Relaxed structures: I4/mcm KN3(101) on C2/m In2Ge2O7(110)

2 cells of KN3(101) on 2 of In2Ge2O7(110), with [1-1-1] along [1-10]; the film is strained by +0.6% and −3.2% in the plane and +3.2% along its normal. The learned potential PET-MAD placed the film on the substrate, for up to three pairs of terminations. DFT then relaxed up to 6 Å on each side of the interface, with the rest of the substrate held and the rest of the film rigid, and the same atoms of each slab alone.

The interface (16 Ge, 16 In, 16 K, 48 N and 56 O atoms), relaxed in r2SCAN+rVV10:
152
Lattice="-0.714 5.485 0 -9.877 0 0 0 0 56" pbc="T T F"
O -10.051 2.613 7.602
O -5.112 2.613 7.602
O -6.907 0.142 7.861
O -1.969 0.142 7.861
In -8.619 3.894 8.383
In -3.681 3.894 8.383
Ge -6.082 1.515 8.582
Ge -1.144 1.515 8.582
O -7.251 2.593 9.407
O -2.313 2.593 9.407
O -9.908 0.961 9.818
O -4.97 0.961 9.818
O -9.264 4.074 10.355
O -4.325 4.074 10.355
Ge -10.187 5.358 11.106
Ge -5.248 5.358 11.106
In -7.81 2.867 11.478
In -2.872 2.867 11.478
O -6.653 4.682 11.905
O -1.715 4.682 11.905
O -8.535 0.969 12.105
O -3.597 0.969 12.105
O -6.374 2.071 12.99
O -1.435 2.071 12.99
O -9.011 3.906 12.974
O -4.072 3.906 12.974
In -7.08 0.142 13.516
In -2.142 0.142 13.516
Ge -5.402 3.225 13.892
Ge -0.464 3.225 13.892
O -6.374 4.422 14.735
O -1.435 4.422 14.735
O -9.55 2.309 15.125
O -4.611 2.309 15.125
O -7.787 0.197 15.515
O -2.849 0.197 15.515
Ge -8.759 1.394 16.358
Ge -3.82 1.394 16.358
In -7.08 4.477 16.734
In -2.142 4.477 16.734
O -5.151 0.713 17.276
O -0.212 0.713 17.276
O -7.787 2.547 17.26
O -2.849 2.547 17.26
O -7.582 0.009 18.224
O -2.644 0.009 18.224
O -5.66 3.659 18.24
O -0.721 3.659 18.24
In -6.366 1.73 18.766
In -1.428 1.73 18.766
Ge -9.627 4.813 19.142
Ge -4.688 4.813 19.142
O -9.884 0.525 19.985
O -4.946 0.525 19.985
O -8.836 3.897 20.375
O -3.897 3.897 20.375
O -7.073 1.784 20.765
O -2.135 1.784 20.765
Ge -8.045 2.982 21.608
Ge -3.106 2.982 21.608
In -5.652 0.58 21.984
In -0.714 0.58 21.984
O -9.375 2.301 22.526
O -4.436 2.301 22.526
O -7.073 4.135 22.51
O -2.135 4.135 22.51
O -4.896 5.234 23.321
O -9.856 5.256 23.438
O -6.792 1.522 23.614
O -1.86 1.531 23.574
In -5.608 3.346 23.999
In -0.683 3.335 24.012
Ge -3.261 0.83 24.354
Ge -8.195 0.863 24.441
O -4.205 2.065 25.158
O -9.106 2.155 25.2
O -3.557 5.125 25.549
O -8.473 5.26 25.739
O -1.32 3.542 26.027
O -6.124 3.678 26.041
Ge -2.452 4.657 26.821
Ge -7.304 4.694 26.912
In -4.861 2.314 27.11
In -9.822 2.38 27.168
O -0.917 0.515 27.521
O -5.82 0.589 27.713
O -8.138 3.527 27.906
O -3.486 3.659 27.866
N -0.663 2.853 29.169
N -1.608 2.298 29.627
N -2.535 1.824 30.126
K -8.117 1.874 30.245
K -3.539 4.563 30.376
N -5.497 2.579 30.98
N -0.788 5.42 31.187
N -5.016 1.691 31.584
N -10.158 4.495 31.694
N -4.533 0.806 32.188
N -9.65 3.556 32.204
K -1.748 1.44 32.834
K -6.997 4.128 32.863
N -7.491 1.287 33.201
N -2.912 4.072 33.235
N -8.428 1.22 33.909
N -3.85 3.984 33.939
N -9.364 1.155 34.619
N -4.789 3.899 34.644
K -5.265 1.081 35.025
K -0.664 3.82 35.011
N -2.495 1.737 35.594
N -7.791 4.479 35.594
N -2.095 0.855 36.269
N -7.391 3.598 36.269
N -6.989 2.724 36.954
N -2.408 5.467 36.954
K -8.76 0.596 37.485
K -4.178 3.338 37.485
N -4.928 0.333 37.655
N -10.223 3.076 37.655
N -5.583 0.441 38.623
N -1.001 3.183 38.623
N -6.241 0.546 39.589
N -1.66 3.288 39.589
K -2.405 0.286 39.761
K -7.701 3.029 39.761
N -9.472 0.902 40.292
N -4.891 3.645 40.292
N -9.072 0.021 40.967
N -4.491 2.763 40.967
N -4.09 1.889 41.652
N -9.385 4.632 41.652
K -1.279 2.503 42.184
K -6.574 5.246 42.184
N -7.06 2.455 42.643
N -2.494 5.194 42.603
N -8 2.403 43.341
N -3.432 5.082 43.303
N -8.946 2.347 44.039
N -4.367 4.97 44.002
K -10.165 4.964 44.337
K -4.788 2.121 44.513
N -6.798 0.091 45.037
N -2.029 2.813 45.139
N -6.973 4.683 45.587
N -1.526 1.903 45.688
N -6.444 3.791 46.127
N -1.014 0.998 46.233
K -8.228 1.803 46.84
K -3.768 4.487 46.886
N -4.197 1.597 47.259
N -5.2 1.302 47.819
N -6.186 1.005 48.37

The strained slab of I4/mcm KN3(101) alone (16 K and 48 N atoms), relaxed in r2SCAN+rVV10:
64
Lattice="-0.714 5.485 0 -9.877 0 0 0 0 33.6" pbc="T T F"
N -0.367 2.61 7.069
N -1.353 2.297 7.612
N -2.358 1.99 8.166
K -3.486 4.582 8.503
K -8.2 1.758 8.554
N -5.531 2.611 9.19
N -0.821 5.286 9.31
N -5.024 1.702 9.735
N -10.159 4.394 9.842
N -4.525 0.789 10.286
N -9.615 3.494 10.381
K -1.774 1.472 10.886
K -6.977 4.117 11.07
N -7.492 1.248 11.381
N -2.908 4.106 11.411
N -8.436 1.199 12.083
N -3.841 4.011 12.119
N -9.378 1.153 12.785
N -4.776 3.916 12.828
K -5.24 1.096 13.188
K -0.668 3.822 13.181
N -2.486 1.763 13.775
N -7.782 4.506 13.775
N -2.087 0.881 14.45
N -7.382 3.624 14.45
N -1.685 0.008 15.135
N -6.981 2.75 15.135
K -8.751 0.622 15.666
K -4.17 3.364 15.666
N -4.919 0.359 15.836
N -10.215 3.102 15.836
N -5.574 0.467 16.804
N -0.992 3.21 16.804
N -6.233 0.572 17.77
N -1.651 3.314 17.77
K -2.397 0.313 17.942
K -7.692 3.055 17.942
N -9.463 0.928 18.473
N -4.882 3.671 18.473
N -9.064 0.047 19.148
N -4.482 2.789 19.148
N -4.081 1.915 19.833
N -9.376 4.658 19.833
K -1.27 2.529 20.365
K -6.565 5.272 20.365
N -7.051 2.481 20.824
N -2.485 5.22 20.784
N -7.992 2.429 21.522
N -3.423 5.108 21.484
N -8.938 2.373 22.221
N -4.359 4.996 22.183
K -10.156 4.99 22.518
K -4.779 2.147 22.694
N -6.789 0.117 23.218
N -2.02 2.839 23.32
N -6.964 4.709 23.767
N -1.518 1.929 23.869
N -6.435 3.817 24.308
N -1.006 1.024 24.414
K -8.22 1.829 25.021
K -3.759 4.513 25.067
N -4.188 1.623 25.44
N -5.191 1.328 26
N -6.178 1.032 26.551
